Relaxed surfaces of IrGa2Cu3O6 (C2/m)

Miller indices refer to the conventional cell with roughly a = 5.2 Å, b = 9.1 Å, c = 6.0 Å, beta = 107.1°. A slab's termination, or an adsorbate's site, needn't be the most stable one. Unless it was free, the lattice is the bulk crystal's, which may come from another functional.

A (13-1) slab with CO added as an adsorbate (1 C, 9 Cu, 6 Ga, 3 Ir and 19 O atoms), relaxed in r2SCAN with the first 21 atoms held:
38
Lattice="6.6747 0 0 -2.5543 8.1034 0 0 0 20.4751" pbc="T T F"
O -0.38 1.966 5.957
O 2.294 7.255 5.964
O 0.922 4.623 6.055
Cu 3.33 0.008 6.548
Ir 6.59 0.035 6.477
Cu 4.722 2.736 6.56
Ga 1.185 2.825 6.576
Cu -0.669 5.375 6.593
Ga 2.497 5.491 6.611
O 3.063 3.544 6.922
O 1.754 0.891 6.995
O 4.381 6.156 7.03
O 6.345 0.181 8.432
O 0.951 2.856 8.501
O 2.314 5.66 8.547
Cu 4.744 1.014 8.801
Ga 1.413 1.016 8.971
Cu -0.59 3.702 8.988
Ir 2.747 3.702 8.988
Ga 4.081 6.389 9.005
Cu 0.75 6.391 9.174
O 3.169 1.747 9.432
O 4.535 4.554 9.473
O -0.85 7.227 9.591
O 1.051 1.294 10.96
O 2.401 3.88 11.044
O 3.67 6.528 10.991
Ga 2.962 1.944 11.355
Cu -0.565 2.086 11.375
Ga 4.271 4.593 11.389
Cu 0.75 4.73 11.362
Cu 2.063 7.375 11.372
Ir -1.243 7.444 11.635
O 4.524 2.81 11.939
O 3.145 0.182 11.962
O -0.844 5.46 11.959
C -1.71 7.687 13.374
O -2.014 7.84 14.47

A (13-1) slab with H2O added as an adsorbate (9 Cu, 6 Ga, 2 H, 3 Ir and 19 O atoms), relaxed in r2SCAN with the first 21 atoms held:
39
Lattice="6.6747 0 0 -2.5543 8.1034 0 0 0 20.4751" pbc="T T F"
O -0.38 1.966 5.957
O 2.294 7.255 5.964
O 0.922 4.623 6.055
Cu 3.33 0.008 6.548
Ir 6.59 0.035 6.477
Cu 4.722 2.736 6.56
Ga 1.185 2.825 6.576
Cu -0.669 5.375 6.593
Ga 2.497 5.491 6.611
O 3.063 3.544 6.922
O 1.754 0.891 6.995
O 4.381 6.156 7.03
O 6.345 0.181 8.432
O 0.951 2.856 8.501
O 2.314 5.66 8.547
Cu 4.744 1.014 8.801
Ga 1.413 1.016 8.971
Cu -0.59 3.702 8.988
Ir 2.747 3.702 8.988
Ga 4.081 6.389 9.005
Cu 0.75 6.391 9.174
O 3.178 1.744 9.433
O 4.542 4.55 9.479
O -0.857 7.228 9.541
O 1.099 1.261 10.962
O 3.722 6.515 10.995
O 2.415 3.867 11.05
Ga 2.982 1.925 11.355
Cu -0.528 2.045 11.387
Ga 4.288 4.585 11.391
Cu 0.753 4.67 11.41
Cu 2.147 7.405 11.427
Ir -1.135 7.388 11.536
O 4.552 2.793 11.935
O 3.197 0.177 12.042
O -0.825 5.424 12.05
O -1.254 7.458 13.654
H -1.076 6.502 13.768
H -0.378 7.881 13.765

A (13-1) slab with H2O added as an adsorbate (9 Cu, 6 Ga, 2 H, 3 Ir and 19 O atoms), relaxed in r2SCAN with the first 21 atoms held:
39
Lattice="6.6747 0 0 -2.5543 8.1034 0 0 0 20.4751" pbc="T T F"
O -0.38 1.966 5.957
O 2.294 7.255 5.964
O 0.922 4.623 6.055
Cu 3.33 0.008 6.548
Ir 6.59 0.035 6.477
Cu 4.722 2.736 6.56
Ga 1.185 2.825 6.576
Cu -0.669 5.375 6.593
Ga 2.497 5.491 6.611
O 3.063 3.544 6.922
O 1.754 0.891 6.995
O 4.381 6.156 7.03
O 6.345 0.181 8.432
O 0.951 2.856 8.501
O 2.314 5.66 8.547
Cu 4.744 1.014 8.801
Ga 1.413 1.016 8.971
Cu -0.59 3.702 8.988
Ir 2.747 3.702 8.988
Ga 4.081 6.389 9.005
Cu 0.75 6.391 9.174
O 3.18 1.744 9.425
O 4.539 4.546 9.511
O -0.845 7.231 9.538
O 1.11 1.256 10.945
O 2.422 3.85 11.03
O 3.744 6.545 10.961
Ga 3.008 1.92 11.347
Cu -0.522 2.027 11.385
Cu 0.773 4.657 11.374
Cu 2.179 7.437 11.413
Ga 4.269 4.63 11.489
Ir -1.083 7.383 11.491
O 4.57 2.789 11.948
O 3.207 0.163 12.021
O -0.763 5.446 11.987
H 2.481 5.022 13.347
O 3.445 4.97 13.454
H 3.627 4.134 13.903

A (13-1) slab (9 Cu, 6 Ga, 3 Ir and 18 O atoms), relaxed in HSE06+D4 with the first 21 atoms held:
36
Lattice="6.6747 0 0 -2.5543 8.1034 0 0 0 20.4751" pbc="T T F"
O -0.38 1.966 5.957
O 2.294 7.255 5.964
O 0.922 4.623 6.055
Cu 3.33 0.008 6.548
Ir 6.59 0.035 6.477
Cu 4.722 2.736 6.56
Ga 1.185 2.825 6.576
Cu -0.669 5.375 6.593
Ga 2.497 5.491 6.611
O 3.063 3.544 6.922
O 1.754 0.891 6.995
O 4.381 6.156 7.03
O 6.345 0.181 8.432
O 0.951 2.856 8.501
O 2.314 5.66 8.547
Cu 4.744 1.014 8.801
Ga 1.413 1.016 8.971
Cu -0.59 3.702 8.988
Ir 2.747 3.702 8.988
Ga 4.081 6.389 9.005
Cu 0.75 6.391 9.174
O 3.175 1.754 9.408
O 4.535 4.546 9.451
O -0.855 7.226 9.535
O 1.124 1.232 10.937
O 2.449 3.851 11.037
O 3.761 6.51 10.971
Ga 3.005 1.908 11.333
Cu -0.501 2.006 11.395
Ga 4.32 4.573 11.368
Cu 0.799 4.662 11.437
Cu 2.188 7.392 11.439
Ir -1.09 7.365 11.471
O 4.575 2.778 11.889
O 3.199 0.147 11.968
O -0.798 5.44 11.976

A (13-1) slab with CO added as an adsorbate (1 C, 9 Cu, 6 Ga, 3 Ir and 19 O atoms), relaxed in HSE06+D4 with the first 21 atoms held:
38
Lattice="6.6747 0 0 -2.5543 8.1034 0 0 0 20.4751" pbc="T T F"
O -0.38 1.966 5.957
O 2.294 7.255 5.964
O 0.922 4.623 6.055
Cu 3.33 0.008 6.548
Ir 6.59 0.035 6.477
Cu 4.722 2.736 6.56
Ga 1.185 2.825 6.576
Cu -0.669 5.375 6.593
Ga 2.497 5.491 6.611
O 3.063 3.544 6.922
O 1.754 0.891 6.995
O 4.381 6.156 7.03
O 6.345 0.181 8.432
O 0.951 2.856 8.501
O 2.314 5.66 8.547
Cu 4.744 1.014 8.801
Ga 1.413 1.016 8.971
Cu -0.59 3.702 8.988
Ir 2.747 3.702 8.988
Ga 4.081 6.389 9.005
Cu 0.75 6.391 9.174
O 3.168 1.757 9.415
O 4.528 4.548 9.454
O -0.849 7.227 9.569
O 1.067 1.269 10.95
O 2.427 3.865 11.034
O 3.703 6.526 10.983
Ga 2.978 1.936 11.327
Cu -0.547 2.05 11.399
Ga 4.293 4.582 11.36
Cu 0.783 4.702 11.409
Cu 2.111 7.386 11.406
Ir -1.216 7.43 11.594
O 3.153 0.179 11.926
O 4.537 2.801 11.912
O -0.832 5.456 11.922
C -1.664 7.667 13.343
O -1.957 7.818 14.434

A (13-1) slab with H2O added as an adsorbate (9 Cu, 6 Ga, 2 H, 3 Ir and 19 O atoms), relaxed in HSE06+D4 with the first 21 atoms held:
39
Lattice="6.6747 0 0 -2.5543 8.1034 0 0 0 20.4751" pbc="T T F"
O -0.38 1.966 5.957
O 2.294 7.255 5.964
O 0.922 4.623 6.055
Cu 3.33 0.008 6.548
Ir 6.59 0.035 6.477
Cu 4.722 2.736 6.56
Ga 1.185 2.825 6.576
Cu -0.669 5.375 6.593
Ga 2.497 5.491 6.611
O 3.063 3.544 6.922
O 1.754 0.891 6.995
O 4.381 6.156 7.03
O 6.345 0.181 8.432
O 0.951 2.856 8.501
O 2.314 5.66 8.547
Cu 4.744 1.014 8.801
Ga 1.413 1.016 8.971
Cu -0.59 3.702 8.988
Ir 2.747 3.702 8.988
Ga 4.081 6.389 9.005
Cu 0.75 6.391 9.174
O 3.174 1.754 9.415
O 4.534 4.546 9.458
O -0.859 7.229 9.524
O 1.109 1.245 10.952
O 2.431 3.859 11.036
O 3.741 6.511 10.986
Ga 2.988 1.92 11.329
Cu -0.518 2.021 11.404
Ga 4.298 4.58 11.364
Cu 0.777 4.664 11.437
Cu 2.171 7.402 11.446
Ir -1.128 7.383 11.507
O 4.554 2.789 11.906
O 3.194 0.173 12.006
O -0.824 5.428 12.017
O -1.25 7.457 13.603
H -1.075 6.503 13.716
H -0.377 7.881 13.708
